Relaxed structures from a DFT study of B at the Σ3 (111)[1-10] symmetric tilt grain boundary (coherent twin) in fcc Rh

They can include metastable forms and reference structures, such as a clean host or a free molecule. Learned potentials proposed many of the starting structures, and made any amorphous part.

A bicrystal and its third vector (BRh144), relaxed in r2SCAN:
145
Lattice="8.0623 4.6548 0 -8.0623 4.6548 0 0 0 26.3861" pbc="T T T"
Rh -0.67 1.168 -0.001
Rh 2.018 1.168 -0.001
Rh -4.701 3.495 -0.001
Rh -2.015 3.496 0
Rh 0.674 3.496 -0.001
Rh 3.362 3.496 -0.001
Rh 6.05 3.496 0
Rh -3.357 5.823 -0.001
Rh -0.67 5.823 0.001
Rh 2.018 5.821 0
Rh 4.705 5.823 0.001
Rh 0.674 8.15 -0.001
Rh 0.674 0.392 2.198
Rh -3.358 2.72 2.199
Rh -0.671 2.72 2.2
Rh 2.018 2.72 2.198
Rh 4.706 2.72 2.2
Rh -4.7 5.047 2.198
Rh -2.014 5.048 2.199
Rh 0.673 5.046 2.199
Rh 3.362 5.046 2.199
Rh 6.049 5.048 2.199
Rh -0.669 7.374 2.199
Rh 2.018 7.373 2.2
Rh -2.016 1.944 4.387
Rh 0.672 1.945 4.381
Rh 3.364 1.945 4.381
Rh -6.045 4.269 4.381
Rh -3.355 4.27 4.386
Rh -0.671 4.273 4.387
Rh 2.018 4.274 4.385
Rh 4.707 4.273 4.387
Rh 7.39 4.27 4.386
Rh -2.011 6.599 4.387
Rh 0.673 6.597 4.387
Rh 3.362 6.597 4.387
Rh -0.676 1.177 6.576
Rh 2.018 1.168 6.554
Rh -4.705 3.486 6.576
Rh -2.017 3.498 6.588
Rh 0.663 3.497 6.576
Rh 3.372 3.497 6.576
Rh 6.053 3.498 6.588
Rh -3.35 5.832 6.576
Rh -0.67 5.823 6.586
Rh 2.018 5.819 6.588
Rh 4.705 5.823 6.586
Rh 0.678 8.14 6.576
Rh 0.59 0.344 8.722
Rh 2.018 2.817 8.722
Rh -4.616 4.999 8.722
Rh -3.358 2.707 8.801
Rh -0.691 2.732 8.788
Rh 4.727 2.732 8.788
Rh -2.003 5.055 8.801
Rh 0.663 5.053 8.801
Rh 3.373 5.053 8.801
Rh 6.039 5.055 8.801
Rh -0.668 7.362 8.801
Rh 2.018 7.35 8.788
B 2.018 1.169 9.905
Rh -2.024 1.937 10.997
Rh -3.336 4.26 11.011
Rh -0.668 4.286 10.997
Rh 2.018 4.296 11.011
Rh 4.705 4.285 10.997
Rh 7.372 4.26 11.011
Rh -2.002 6.592 10.997
Rh 0.662 6.593 10.997
Rh 3.374 6.593 10.997
Rh 0.589 1.994 11.08
Rh 3.448 1.994 11.08
Rh -6.044 4.173 11.08
Rh -0.677 1.161 13.231
Rh -4.69 3.493 13.231
Rh -2.01 3.494 13.214
Rh 0.677 3.507 13.231
Rh 3.36 3.507 13.231
Rh 6.046 3.494 13.214
Rh -3.349 5.816 13.231
Rh -0.669 5.824 13.215
Rh 2.018 5.827 13.214
Rh 4.706 5.824 13.215
Rh 0.664 8.148 13.231
Rh 2.018 1.169 13.251
Rh -2.014 1.944 15.419
Rh 0.672 1.946 15.426
Rh 3.364 1.946 15.426
Rh -6.044 4.27 15.426
Rh -3.354 4.271 15.427
Rh -0.669 4.273 15.419
Rh 2.018 4.275 15.427
Rh 4.705 4.273 15.419
Rh 7.391 4.271 15.427
Rh -2.012 6.598 15.419
Rh 0.673 6.599 15.42
Rh 3.363 6.599 15.419
Rh 0.673 0.392 17.61
Rh -3.356 2.719 17.61
Rh -0.67 2.721 17.608
Rh 2.018 2.722 17.61
Rh 4.707 2.721 17.608
Rh -4.699 5.047 17.61
Rh -2.012 5.048 17.61
Rh 0.674 5.049 17.61
Rh 3.363 5.049 17.61
Rh 6.048 5.048 17.61
Rh -0.67 7.374 17.61
Rh 2.018 7.374 17.608
Rh -0.669 1.169 19.805
Rh 2.018 1.168 19.804
Rh -4.701 3.496 19.805
Rh -2.014 3.496 19.805
Rh 0.674 3.496 19.805
Rh 3.362 3.496 19.805
Rh 6.05 3.496 19.805
Rh -3.357 5.823 19.805
Rh -0.669 5.823 19.806
Rh 2.018 5.823 19.805
Rh 4.705 5.823 19.806
Rh 0.675 8.151 19.805
Rh -2.013 1.944 22.001
Rh 0.674 1.944 22.001
Rh 3.361 1.944 22.001
Rh -6.044 4.272 22.001
Rh -3.357 4.271 22.001
Rh -0.67 4.271 22.001
Rh 2.018 4.272 22.001
Rh 4.705 4.271 22.001
Rh 7.392 4.271 22.001
Rh -2.013 6.599 22.001
Rh 0.674 6.599 22.001
Rh 3.361 6.599 22.001
Rh 0.674 0.392 24.187
Rh -3.357 2.72 24.187
Rh -0.67 2.72 24.188
Rh 2.018 2.719 24.187
Rh 4.705 2.72 24.188
Rh -4.701 5.047 24.187
Rh -2.013 5.047 24.187
Rh 0.674 5.047 24.187
Rh 3.362 5.047 24.187
Rh 6.049 5.047 24.187
Rh -0.67 7.374 24.187
Rh 2.018 7.374 24.188

A bicrystal and its third vector (BRh60), relaxed in r2SCAN:
61
Lattice="4.0312 2.3274 0.0011 -5.3749 4.6548 -0.0006 0.0055 0.0031 26.4949" pbc="T T T"
Rh 0.676 0.393 2.184
Rh -0.669 2.719 2.184
Rh 2.019 2.719 2.182
Rh -2.013 5.047 2.182
Rh 0.674 5.046 2.184
Rh -2.015 1.942 4.37
Rh 0.672 1.946 4.369
Rh 3.361 1.943 4.365
Rh -3.355 4.267 4.369
Rh -0.671 4.27 4.37
Rh 2.02 1.168 6.547
Rh -0.667 1.173 6.555
Rh -2.021 3.485 6.569
Rh 0.662 3.493 6.571
Rh -0.663 5.821 6.556
Rh 0.615 0.357 8.719
Rh 2.009 2.809 8.735
Rh -1.939 4.993 8.735
Rh -0.679 2.72 8.82
Rh 0.671 5.037 8.82
B 2.019 1.167 9.938
Rh -2.008 1.953 11.046
Rh -0.658 4.27 11.046
Rh 0.602 1.997 11.135
Rh -3.346 4.181 11.135
Rh 3.423 1.978 11.151
Rh -0.67 1.171 13.321
Rh 2.021 1.169 13.33
Rh -1.998 3.496 13.303
Rh 0.684 3.507 13.304
Rh -0.667 5.819 13.322
Rh -2.007 1.947 15.51
Rh 0.678 1.949 15.51
Rh 3.368 1.946 15.516
Rh -3.349 4.27 15.51
Rh -0.663 4.274 15.51
Rh 0.681 0.395 17.698
Rh -0.663 2.723 17.7
Rh 2.024 2.723 17.699
Rh -2.006 5.049 17.699
Rh 0.682 5.05 17.7
Rh -0.661 1.171 19.895
Rh 2.026 1.172 19.896
Rh -2.004 3.499 19.895
Rh 0.683 3.499 19.896
Rh -0.662 5.827 19.896
Rh -2.004 1.948 22.09
Rh 0.683 1.948 22.091
Rh 3.37 1.948 22.092
Rh -3.348 4.275 22.091
Rh -0.661 4.275 22.091
Rh 0.685 0.397 24.278
Rh -0.66 2.725 24.278
Rh 2.029 2.724 24.278
Rh -2.003 5.052 24.278
Rh 0.685 5.051 24.278
Rh -0.663 1.171 26.476
Rh 2.024 1.171 26.476
Rh -2.008 3.498 26.477
Rh 0.68 3.498 26.479
Rh -0.663 5.826 26.477

A bicrystal and its third vector (BRh36), relaxed in r2SCAN:
37
Lattice="4.0312 2.3274 0 -4.0312 2.3274 0 0 -0.0001 26.6243" pbc="T T T"
Rh 0.672 0.392 2.168
Rh -0.672 2.72 2.168
Rh 2.016 2.719 2.168
Rh -2.015 1.944 4.353
Rh 0.673 1.943 4.353
Rh 3.36 1.943 4.353
Rh -0.671 1.168 6.538
Rh 2.016 1.168 6.543
Rh 0.673 3.495 6.538
Rh 0.609 0.356 8.748
Rh -0.608 2.683 8.748
Rh 2.016 2.793 8.748
B 2.016 1.168 9.987
Rh -2.015 1.87 11.218
Rh 0.609 1.981 11.218
Rh 3.424 1.981 11.218
Rh -0.671 1.168 13.439
Rh 2.016 1.168 13.43
Rh 0.672 3.495 13.439
Rh -2.015 1.943 15.628
Rh 0.672 1.944 15.628
Rh 3.361 1.944 15.628
Rh 0.673 0.393 17.814
Rh -0.671 2.72 17.814
Rh 2.016 2.719 17.814
Rh -0.671 1.168 20.012
Rh 2.016 1.168 20.011
Rh 0.673 3.496 20.012
Rh -2.015 1.945 22.207
Rh 0.673 1.944 22.207
Rh 3.36 1.944 22.207
Rh 0.673 0.393 24.393
Rh -0.672 2.72 24.393
Rh 2.016 2.719 24.393
Rh -0.672 1.168 26.593
Rh 2.016 1.168 26.591
Rh 0.672 3.496 26.592
